Relaxed structures from a DFT study of NiCl adsorbed on Ni/Si-terminated NiSi(010) (axes b < a < c)

They can include metastable forms and reference structures, such as a clean host or a free molecule. Learned potentials proposed many of the starting structures, and made any amorphous part.

A slab (ClNi41Si40), relaxed in rev-vdW-DF2 with the first 32 atoms held:
82
Lattice="11.2008 0 0 -5.6004 10.3126 0 0 0 22.5" pbc="T T F"
Ni 1.742 0.04 6
Ni 7.342 0.04 6
Si -0.473 0.931 6
Si 5.128 0.931 6
Ni 1.058 2.618 6
Ni 6.659 2.618 6
Si 3.273 3.509 6
Si 8.873 3.509 6
Ni 1.742 5.196 6
Ni 7.343 5.196 6
Si -0.473 6.087 6
Si 5.128 6.087 6
Ni 1.058 7.774 6
Ni 6.659 7.774 6
Si -2.328 8.666 6
Si 3.273 8.666 6
Si 2.328 1.647 7.682
Si 7.928 1.647 7.682
Ni -1.058 2.538 7.682
Ni 4.542 2.538 7.682
Si 0.473 4.225 7.682
Si 6.073 4.225 7.682
Ni -1.742 5.117 7.682
Ni 3.858 5.117 7.682
Si -3.273 6.803 7.682
Si 2.328 6.803 7.682
Ni -1.058 7.695 7.682
Ni 4.542 7.695 7.682
Si 0.473 9.382 7.682
Si 6.073 9.382 7.682
Ni -1.742 10.273 7.682
Ni 3.858 10.273 7.682
Ni 7.355 0.055 9.337
Si 5.143 0.933 9.339
Si 3.24 3.513 9.34
Si 5.131 6.103 9.343
Ni 1.049 7.78 9.35
Ni 6.655 7.784 9.347
Si -2.359 8.685 9.317
Si 3.26 8.673 9.341
Ni 1.739 0.067 9.37
Si -0.471 0.954 9.354
Ni 1.048 2.63 9.354
Ni 6.664 2.633 9.367
Si 8.885 3.523 9.371
Ni 1.731 5.204 9.381
Ni 7.349 5.199 9.374
Si -0.466 6.053 9.376
Ni -1.061 7.719 10.94
Si 7.919 1.622 11.045
Ni 4.513 2.532 10.973
Si 6.014 4.243 11.015
Ni 3.835 5.15 10.996
Si -3.241 6.804 11.026
Ni 4.51 7.71 11.018
Si 6.087 9.343 11.022
Si 0.464 9.406 11.001
Ni -1.727 10.267 11.011
Ni 3.885 10.28 11.025
Si 2.321 1.672 11.086
Ni -1.091 2.508 11.073
Si 0.503 4.142 11.081
Ni -1.716 5.107 11.099
Si 2.311 6.823 11.052
Ni 6.545 2.634 12.529
Ni 1.806 0.002 12.56
Ni 7.317 0.074 12.584
Si -0.288 0.838 12.611
Ni 1.722 5.246 12.588
Ni 7.263 5.262 12.557
Ni 6.672 7.788 12.568
Ni 1.086 7.888 12.576
Si 5.154 0.863 12.682
Si 3.306 3.547 12.657
Si 8.604 3.467 12.671
Si 5.139 6.093 12.675
Si -2.345 8.548 12.725
Si 3.232 8.679 12.698
Ni 1.206 2.611 12.827
Si -0.533 6.393 12.788
Ni -0.611 4.249 13.193
Cl 0.317 3.256 14.917

A slab (ClNi41Si40), relaxed in rev-vdW-DF2 with the first 32 atoms held:
82
Lattice="11.2008 0 0 -5.6004 10.3126 0 0 0 22.5" pbc="T T F"
Ni 1.742 0.04 6
Ni 7.342 0.04 6
Si -0.473 0.931 6
Si 5.128 0.931 6
Ni 1.058 2.618 6
Ni 6.659 2.618 6
Si 3.273 3.509 6
Si 8.873 3.509 6
Ni 1.742 5.196 6
Ni 7.343 5.196 6
Si -0.473 6.087 6
Si 5.128 6.087 6
Ni 1.058 7.774 6
Ni 6.659 7.774 6
Si -2.328 8.666 6
Si 3.273 8.666 6
Si 2.328 1.647 7.682
Si 7.928 1.647 7.682
Ni -1.058 2.538 7.682
Ni 4.542 2.538 7.682
Si 0.473 4.225 7.682
Si 6.073 4.225 7.682
Ni -1.742 5.117 7.682
Ni 3.858 5.117 7.682
Si -3.273 6.803 7.682
Si 2.328 6.803 7.682
Ni -1.058 7.695 7.682
Ni 4.542 7.695 7.682
Si 0.473 9.382 7.682
Si 6.073 9.382 7.682
Ni -1.742 10.273 7.682
Ni 3.858 10.273 7.682
Si -0.451 0.956 9.332
Ni 1.75 5.196 9.343
Ni 7.355 5.21 9.346
Si 5.156 6.071 9.322
Si 3.232 8.671 9.32
Ni 1.751 0.05 9.361
Ni 7.323 0.056 9.388
Si 5.113 0.936 9.389
Ni 1.073 2.636 9.358
Ni 6.648 2.627 9.373
Si 3.283 3.491 9.367
Si 8.871 3.543 9.351
Si -0.482 6.105 9.372
Ni 1.039 7.784 9.35
Ni 6.669 7.783 9.357
Si -2.325 8.681 9.363
Ni 4.531 7.668 10.914
Si 7.966 1.674 11.033
Ni -1.06 2.587 10.983
Si 6.062 4.227 11.025
Si 0.487 4.256 11.039
Ni 3.877 5.097 10.991
Si 2.366 6.794 10.995
Si 6 9.396 10.985
Ni 3.855 10.288 10.954
Si 2.328 1.64 11.056
Ni 4.516 2.529 11.13
Ni -1.694 5.162 11.1
Si -3.311 6.767 11.061
Ni -1.114 7.698 11.068
Si 0.483 9.312 11.052
Ni -1.738 10.278 11.085
Ni 7.403 0.026 12.524
Ni 1.595 0.1 12.548
Ni 6.489 7.793 12.536
Ni 1.023 2.662 12.564
Ni 6.734 2.7 12.571
Ni 7.306 5.212 12.598
Ni 1.773 5.257 12.587
Si -2.649 8.623 12.637
Si -0.521 0.96 12.666
Si 3.159 3.505 12.702
Si 8.857 3.508 12.697
Si 5.133 5.998 12.699
Si -0.319 6.151 12.713
Ni 1.271 7.776 12.655
Si 3.377 8.639 12.667
Si 5.285 1.03 12.751
Ni -0.595 9.153 13.172
Cl 4.554 0.49 14.806

A slab (ClNi41Si40), relaxed in rev-vdW-DF2 with the first 32 atoms held:
82
Lattice="11.2008 0 0 -5.6004 10.3126 0 0 0 22.5" pbc="T T F"
Ni 1.742 0.04 6
Ni 7.342 0.04 6
Si -0.473 0.931 6
Si 5.128 0.931 6
Ni 1.058 2.618 6
Ni 6.659 2.618 6
Si 3.273 3.509 6
Si 8.873 3.509 6
Ni 1.742 5.196 6
Ni 7.343 5.196 6
Si -0.473 6.087 6
Si 5.128 6.087 6
Ni 1.058 7.774 6
Ni 6.659 7.774 6
Si -2.328 8.666 6
Si 3.273 8.666 6
Si 2.328 1.647 7.682
Si 7.928 1.647 7.682
Ni -1.058 2.538 7.682
Ni 4.542 2.538 7.682
Si 0.473 4.225 7.682
Si 6.073 4.225 7.682
Ni -1.742 5.117 7.682
Ni 3.858 5.117 7.682
Si -3.273 6.803 7.682
Si 2.328 6.803 7.682
Ni -1.058 7.695 7.682
Ni 4.542 7.695 7.682
Si 0.473 9.382 7.682
Si 6.073 9.382 7.682
Ni -1.742 10.273 7.682
Ni 3.858 10.273 7.682
Si 5.132 0.948 9.343
Ni 6.655 2.628 9.347
Si 3.26 3.517 9.342
Si 8.843 3.528 9.318
Ni 1.755 5.211 9.338
Si -0.456 6.089 9.337
Si -2.361 8.669 9.338
Ni 1.73 0.048 9.381
Ni 7.35 0.043 9.374
Si -0.467 0.897 9.377
Ni 1.048 2.625 9.35
Ni 7.339 5.223 9.37
Si 5.128 6.109 9.354
Ni 1.064 7.79 9.366
Ni 6.648 7.786 9.354
Si 3.284 8.679 9.37
Ni -1.063 2.563 10.945
Si 7.959 1.648 11.028
Ni 4.51 2.555 11.018
Si 6.089 4.187 11.022
Si 0.464 4.25 11.001
Ni -1.728 5.113 11.009
Ni 3.885 5.125 11.027
Si 2.316 6.779 11.047
Ni -1.086 7.689 10.969
Si 0.414 9.4 11.014
Ni -1.764 10.307 10.995
Si 2.311 1.666 11.052
Si -3.277 6.831 11.085
Ni 4.508 7.665 11.073
Si 6.105 9.296 11.081
Ni 3.884 10.263 11.098
Ni 0.941 7.792 12.531
Ni 1.726 0.086 12.587
Ni 7.261 0.107 12.559
Ni 6.672 2.633 12.57
Ni 1.085 2.731 12.576
Ni 1.714 5.23 12.586
Ni 7.408 5.164 12.56
Si 5.315 6 12.607
Si 5.137 0.938 12.677
Si 8.853 3.398 12.722
Si 3.229 3.522 12.696
Si -0.449 6.019 12.682
Si 3.001 8.625 12.672
Si -2.286 8.702 12.657
Si -0.523 1.226 12.782
Ni 6.814 7.768 12.831
Ni 4.991 9.397 13.189
Cl 5.927 8.42 14.92
